Relaxed structures from a DFT study of perovskite BaTiO3 with 1 Sc for Ti and 1 Ta for Ti in 8 formula units; lowest arrangement found, stress-free

They can include metastable forms, forms that only their symmetry keeps from distorting, and reference structures, such as a clean host or a free molecule. Many lattices were held, and may come from another functional. Learned potentials proposed many of the starting structures, and made any amorphous part.

A crystal, started in the perovskite structure (8 Ba, 24 O, 1 Sc, 1 Ta and 6 Ti atoms), loosely relaxed in PBEsol with the lattice free:
40
Lattice="7.9968 -0.0015 -0.0013 -0.0015 8.1198 0.0098 -0.0013 0.0098 8.0104" pbc="T T T"
Ba 4.028 4.127 0.035
Ba 7.989 4.129 0.033
Ba 0.006 8.112 0.038
Ba 4.035 8.118 0.035
O 1.995 6.047 0.084
O 0.069 1.99 1.977
O 4.064 1.989 1.975
Ti 1.942 2.125 2.015
O 2.025 3.947 1.996
O 6.018 3.975 1.979
O 4.006 6.068 1.987
O 7.964 6.066 1.986
Ti 2.073 6.217 2.005
O 2.027 8.073 2.002
O 6.02 8.055 1.983
Ti 5.94 2.117 2.078
Ti 6.059 6.194 2.058
O 6.033 1.993 3.943
O 1.995 6.05 3.907
O 6.001 6.071 3.939
O 2.035 2.006 3.986
Ba 4.03 4.135 3.997
Ba 7.981 4.131 3.994
Ba -0.001 8.116 4.003
Ba 4.039 8.117 4.005
O 2.019 0.055 5.993
O 0.021 2.008 5.981
Ta 2.017 2.033 6.011
O 4.029 2.007 5.982
O 2.018 3.984 5.997
O 6.015 3.952 5.988
Sc 2.01 6.092 6.008
O 4.098 6.053 5.98
O 7.916 6.051 5.98
O 6.014 8.079 5.994
Ti 6.014 2.129 6.086
Ti 6.009 6.221 6.079
O 6.033 1.999 7.948
O 2.035 2.011 7.998
O 6.001 6.077 7.986

A crystal, started in the perovskite structure (Ba8ScTaTi6O24), relaxed in PBEsol with the lattice free:
{"group": "Cm", "cell": {"a": 11.329, "b": 11.32, "c": 8.114, "beta": 90.18}, "sites": [["Ba", "2a", 0.0004, 0, 0.5011], ["Ba", "2a", 0.0007, 0, 0.0107], ["Ba", "2a", 0.4959, 0, 0.0107], ["Ba", "2a", 0.4962, 0, 0.5018], ["Ba", "4b", 0.2477, 0.2475, 0.5013], ["Ba", "4b", 0.2477, 0.2471, 0.0105], ["O", "2a", 0.2506, 0.5, 0.5081], ["O", "2a", 0.2507, 0.5, 0.992], ["O", "2a", 0.2523, 0, 0.9918], ["O", "2a", 0.2525, 0, 0.4943], ["O", "4b", 0.001, 0.2492, 0.4965], ["O", "4b", 0.0011, 0.2492, 0.9883], ["O", "4b", 0.1211, 0.3682, 0.2471], ["O", "4b", 0.1265, 0.3741, 0.7487], ["O", "4b", 0.1295, 0.1228, 0.7472], ["O", "4b", 0.1297, 0.122, 0.2494], ["O", "4b", 0.3769, 0.3754, 0.7487], ["O", "4b", 0.3771, 0.1255, 0.2495], ["O", "4b", 0.3796, 0.1272, 0.7473], ["O", "4b", 0.3825, 0.3705, 0.2468], ["Sc", "2a", 0.2497, 0.5, 0.2515], ["Ta", "2a", 0.2489, 0.5, 0.7517], ["Ti", "2a", 0.2399, 0, 0.7625], ["Ti", "2a", 0.2431, 0, 0.2646], ["Ti", "4b", 0.4938, 0.2457, 0.7635], ["Ti", "4b", 0.4954, 0.2458, 0.2674]]}

A crystal, started in the perovskite structure (Ba8ScTaTi6O24), relaxed in r2SCAN+rVV10 with the lattice free:
{"group": "Cm", "cell": {"a": 11.367, "b": 11.357, "c": 8.142, "beta": 90.19}, "sites": [["Ba", "2a", 0.0003, 0, 0.5009], ["Ba", "2a", 0.0008, 0, 0.0101], ["Ba", "2a", 0.4961, 0, 0.0101], ["Ba", "2a", 0.4966, 0, 0.5017], ["Ba", "4b", 0.2479, 0.2477, 0.5012], ["Ba", "4b", 0.2479, 0.2472, 0.0099], ["O", "2a", 0.2505, 0.5, 0.509], ["O", "2a", 0.2506, 0.5, 0.9915], ["O", "2a", 0.2522, 0, 0.9909], ["O", "2a", 0.2524, 0, 0.4938], ["O", "4b", 0.0009, 0.2492, 0.4961], ["O", "4b", 0.001, 0.2492, 0.9873], ["O", "4b", 0.1209, 0.3681, 0.2476], ["O", "4b", 0.1266, 0.3745, 0.7491], ["O", "4b", 0.1296, 0.1225, 0.7474], ["O", "4b", 0.13, 0.1216, 0.2496], ["O", "4b", 0.3765, 0.3755, 0.7491], ["O", "4b", 0.3774, 0.1257, 0.2497], ["O", "4b", 0.3798, 0.1277, 0.7476], ["O", "4b", 0.3825, 0.3703, 0.2473], ["Sc", "2a", 0.2498, 0.5, 0.2515], ["Ta", "2a", 0.2489, 0.5, 0.7517], ["Ti", "2a", 0.2396, 0, 0.7626], ["Ti", "2a", 0.2428, 0, 0.265], ["Ti", "4b", 0.4936, 0.2457, 0.7636], ["Ti", "4b", 0.4952, 0.2456, 0.2677]]}

A crystal, started in the perovskite structure (Ba8ScTaTi6O24), relaxed in LDA with the lattice free:
{"group": "Cm", "cell": {"a": 11.227, "b": 11.222, "c": 8.017, "beta": 90.11}, "sites": [["Ba", "2a", 0.0011, 0, 0.5004], ["Ba", "2a", 0.0013, 0, 0.0098], ["Ba", "2a", 0.496, 0, 0.0099], ["Ba", "2a", 0.4963, 0, 0.5009], ["Ba", "4b", 0.2482, 0.2471, 0.0097], ["Ba", "4b", 0.2483, 0.2474, 0.5006], ["O", "2a", 0.2504, 0.5, 0.5074], ["O", "2a", 0.2504, 0.5, 0.9931], ["O", "2a", 0.2519, 0, 0.994], ["O", "2a", 0.2521, 0, 0.4958], ["O", "4b", 0.0008, 0.2492, 0.498], ["O", "4b", 0.0009, 0.2492, 0.9905], ["O", "4b", 0.1208, 0.3685, 0.2473], ["O", "4b", 0.1259, 0.3738, 0.7491], ["O", "4b", 0.1286, 0.1225, 0.2497], ["O", "4b", 0.1287, 0.1233, 0.7479], ["O", "4b", 0.3762, 0.125, 0.2497], ["O", "4b", 0.3769, 0.3751, 0.749], ["O", "4b", 0.3787, 0.1267, 0.748], ["O", "4b", 0.3819, 0.3705, 0.2471], ["Sc", "2a", 0.2497, 0.5, 0.2514], ["Ta", "2a", 0.2493, 0.5, 0.7516], ["Ti", "2a", 0.2415, 0, 0.7608], ["Ti", "2a", 0.2449, 0, 0.2623], ["Ti", "4b", 0.495, 0.2462, 0.7621], ["Ti", "4b", 0.4966, 0.247, 0.2652]]}
